Relaxed structures: Ag(001) on Al2O3(11−20) (corundum structure)

The metal film is strained to fit the substrate, and the learned potential PET-MAD placed it. DFT then relaxed the substrate's upper half and the film's two nearest planes, with the rest of the film rigid.

The substrate's slab alone (32 Al and 48 O atoms), relaxed in r2SCAN+rVV10:
80
Lattice="-6.4652 5.094 0 -7.5065 -5.094 0 0 0 28.3991" pbc="T T F"
O -8.734 -0.003 5.5
O -1.748 -0.003 5.5
O -6.476 -1.809 5.753
O -10.989 1.808 5.753
O -4.003 1.808 5.753
O -5.955 3.285 5.753
Al -8.089 -1.332 6.388
Al -9.378 1.327 6.387
Al -2.392 1.327 6.387
Al -7.568 3.762 6.388
Al -6.262 -3.488 6.475
Al -11.724 -1.608 6.476
Al -4.738 -1.608 6.476
Al -5.741 1.606 6.475
O -8.024 -3.317 7.043
O -9.964 -1.778 7.046
O -2.978 -1.778 7.046
O -7.503 1.777 7.043
O -12.226 0 7.277
O -5.24 0 7.277
O -5.5 -2.547 7.971
O -4.98 2.546 7.971
O -7.736 -0.761 8.097
O -9.729 0.761 8.097
O -2.744 0.761 8.097
O -7.215 4.333 8.097
Al -8.445 -4.03 8.76
Al -9.541 -1.064 8.76
Al -2.555 -1.064 8.76
Al -6.073 -1.021 8.82
Al -11.392 1.021 8.821
Al -4.406 1.021 8.821
Al -7.925 1.064 8.76
Al -5.553 4.073 8.82
O -6.75 -4.314 9.521
O -11.235 -0.78 9.521
O -4.249 -0.781 9.521
O -6.23 0.78 9.521
O -8.993 -2.547 9.713
O -8.472 2.547 9.713
O -8.732 0 10.282
O -1.747 0 10.282
O -6.49 -1.76 10.479
O -10.975 1.76 10.479
O -3.99 1.76 10.479
O -5.969 3.334 10.479
Al -6.334 -3.57 11.158
Al -11.652 -1.524 11.157
Al -8.186 -1.483 11.224
Al -4.666 -1.524 11.157
Al -9.279 1.482 11.224
Al -5.813 1.524 11.158
Al -2.293 1.482 11.224
Al -7.666 3.611 11.224
O -7.997 -3.309 11.88
O -9.989 -1.786 11.88
O -3.003 -1.786 11.88
O -7.476 1.785 11.88
O -12.226 0 12.009
O -5.24 0 12.009
O -5.5 -2.548 12.713
O -4.979 2.546 12.713
O -7.764 -0.77 12.94
O -9.702 0.769 12.938
O -2.716 0.769 12.938
O -7.243 4.324 12.94
Al -6.001 -0.942 13.507
Al -11.463 0.94 13.506
Al -4.478 0.94 13.506
Al -5.481 4.152 13.507
Al -8.348 -3.88 13.594
Al -9.637 -1.217 13.595
Al -2.651 -1.217 13.595
Al -7.828 1.214 13.594
O -6.737 -4.359 14.23
O -11.248 -0.736 14.23
O -4.262 -0.736 14.23
O -6.217 0.734 14.23
O -8.993 -2.549 14.48
O -8.472 2.545 14.48

The strained film alone (36 Ag atoms), relaxed in r2SCAN+rVV10:
36
Lattice="-6.4652 5.094 0 -7.5065 -5.094 0 0 0 28.3991" pbc="T T F"
Ag -5.48 -3.12 16.556
Ag -7.635 -1.422 16.556
Ag -3.696 -0.856 16.556
Ag -9.79 0.276 16.556
Ag -5.851 0.842 16.556
Ag -1.912 1.408 16.556
Ag -8.006 2.54 16.556
Ag -4.067 3.106 16.556
Ag -6.222 4.804 16.556
Ag -7.449 -3.403 18.653
Ag -9.604 -1.705 18.653
Ag -5.665 -1.139 18.653
Ag -1.726 -0.573 18.653
Ag -11.759 -0.008 18.653
Ag -7.82 0.559 18.653
Ag -3.881 1.125 18.653
Ag -9.975 2.256 18.653
Ag -6.036 2.822 18.653
Ag -5.479 -3.121 20.789
Ag -7.634 -1.423 20.789
Ag -3.695 -0.857 20.789
Ag -9.789 0.275 20.789
Ag -5.85 0.841 20.789
Ag -1.911 1.407 20.789
Ag -8.005 2.539 20.789
Ag -4.067 3.105 20.789
Ag -6.222 4.803 20.789
Ag -7.449 -3.404 22.827
Ag -9.603 -1.706 22.827
Ag -5.665 -1.14 22.827
Ag -1.726 -0.574 22.827
Ag -11.759 -0.008 22.827
Ag -7.82 0.558 22.827
Ag -3.881 1.124 22.827
Ag -9.975 2.256 22.827
Ag -6.036 2.822 22.827
